Relaxed structures: Cmcm ScGe(010) on Cmcm ScSi(010)

1 cell of ScGe(010) on 1 of ScSi(010), with [001] along [001]; the film is strained by −0.6% and −2.5% in the plane and +0.6% along its normal. The learned potential PET-MAD placed the film on the substrate, for up to three pairs of terminations. DFT then relaxed up to 6 Å on each side of the interface, with the rest of the substrate held and the rest of the film rigid, and the same atoms of each slab alone.

The interface (6 Ge, 12 Sc and 6 Si atoms), relaxed in r2SCAN+rVV10:
24
Lattice="3.6629 0 0 0 3.986 0 0 0 40.96" pbc="T T F"
Sc 0.909 0.004 6.79
Si 2.741 1.996 7.241
Si 0.91 1.994 8.832
Sc 2.742 0 9.429
Sc 0.916 1.993 11.585
Si 2.747 0 12.164
Si 0.916 0 13.758
Sc 2.747 1.993 14.337
Sc 0.921 0 16.502
Si 2.753 1.993 17.086
Si 0.922 1.993 18.692
Sc 2.754 3.986 19.243
Sc 0.926 1.992 21.463
Ge 2.758 3.985 21.977
Ge 0.927 3.983 23.782
Sc 2.758 1.991 24.261
Sc 0.927 3.984 26.529
Ge 2.758 1.991 27.008
Ge 0.927 1.991 28.826
Sc 2.758 3.984 29.304
Sc 0.921 1.991 31.571
Ge 2.751 3.984 32.052
Ge 0.918 0.003 33.946
Sc 2.75 1.996 34.208

The slab of Cmcm ScSi(010) alone (6 Sc and 6 Si atoms), relaxed in r2SCAN+rVV10:
12
Lattice="3.6629 0 0 0 3.986 0 0 0 25.6" pbc="T T F"
Sc 0.909 0.004 6.628
Si 2.741 1.996 7.08
Si 0.91 1.994 8.671
Sc 2.742 0 9.267
Sc 0.916 1.993 11.423
Si 2.747 0 12.002
Si 0.916 0 13.597
Sc 2.747 1.993 14.176
Sc 0.917 0 16.371
Si 2.749 1.993 16.943
Si 0.917 1.993 18.595
Sc 2.749 0 18.988

The strained slab of Cmcm ScGe(010) alone (6 Ge and 6 Sc atoms), relaxed in r2SCAN+rVV10:
12
Lattice="3.6629 0 0 0 3.986 0 0 0 25.6" pbc="T T F"
Sc 0.927 1.993 6.51
Ge 2.758 0 6.734
Ge 0.927 3.985 8.659
Sc 2.759 1.992 9.132
Sc 0.928 3.984 11.415
Ge 2.759 1.991 11.894
Ge 0.928 1.991 13.712
Sc 2.759 3.984 14.19
Sc 0.922 1.991 16.457
Ge 2.752 3.984 16.938
Ge 0.919 0.003 18.832
Sc 2.751 1.996 19.094
